Relaxed surfaces of LiIn3AlAs3Se2 (Imm2)

Miller indices refer to the conventional cell with roughly a = 4.2 Å, b = 4.2 Å, c = 29.9 Å. A slab's termination, or an adsorbate's site, needn't be the most stable one. Unless it was free, the lattice is the bulk crystal's, which may come from another functional.

A (001) slab (1 Al, 3 As, 3 In, 1 Li and 2 Se atoms), relaxed in r2SCAN+rVV10 with the first 4 atoms held:
10
Lattice="4.1839 0 0 0 4.183 0 0 0 27.7916" pbc="T T F"
Al 0 0 11.629
As 0 2.091 12.959
In 2.092 2.091 14.54
As 2.092 0 16.101
Se 0 2.091 7.198
In 2.092 2.091 8.689
As 2.092 0 10.345
In 0 0 17.623
Se 0 2.091 19.305
Li 2.092 2.091 20.413

A (1 1 10) slab (5 Al, 15 As, 15 In, 5 Li and 10 Se atoms), relaxed in r2SCAN+rVV10 with the first 10 atoms held:
50
Lattice="5.9163 0 0 0.0033 20.9631 0 0 0 22.9475" pbc="T T F"
As 4.436 1.967 11.363
In 5.916 4.131 11.43
As 4.437 6.28 11.483
In 5.916 8.428 11.533
Li 5.917 12.615 11.528
Se 4.438 14.653 11.47
In 5.918 16.8 11.521
Al 5.918 20.944 11.472
Se 4.438 10.576 11.585
As 4.439 18.96 11.583
As 4.403 6.134 6.967
As 4.294 10.501 6.965
Se 4.466 14.694 7.14
As 4.116 2.254 7.179
Se 4.287 18.922 7.193
Li 5.68 16.78 7.529
In 5.564 8.362 7.667
In 5.441 0.152 7.81
Al 5.483 4.161 7.819
In 5.616 12.594 7.767
In 3.024 6.239 9.229
Li 3.094 14.728 9.244
As 1.508 4.074 9.28
In 3.077 10.545 9.318
Al 2.947 2.072 9.351
As 1.558 8.397 9.413
Se 1.47 16.718 9.357
In 2.94 18.83 9.426
As 1.485 0.07 9.501
Se 1.587 12.675 9.521
As 1.484 20.84 13.449
Se 1.641 12.563 13.501
In 3.006 2.006 13.615
As 1.499 4.166 13.584
In 2.923 6.384 13.625
Al 2.979 18.861 13.616
Se 1.471 8.508 13.703
In 3.064 14.73 13.725
As 1.527 16.877 13.654
Li 3.105 10.498 13.822
Al 5.518 16.821 15.129
In 5.653 12.663 15.232
In 5.49 20.858 15.212
In 5.449 4.065 15.263
Li 5.668 8.451 15.522
Se 4.294 6.278 15.842
As 4.158 18.723 15.773
Se 4.504 10.576 15.902
As 4.161 1.975 16.025
As 4.455 14.844 15.973
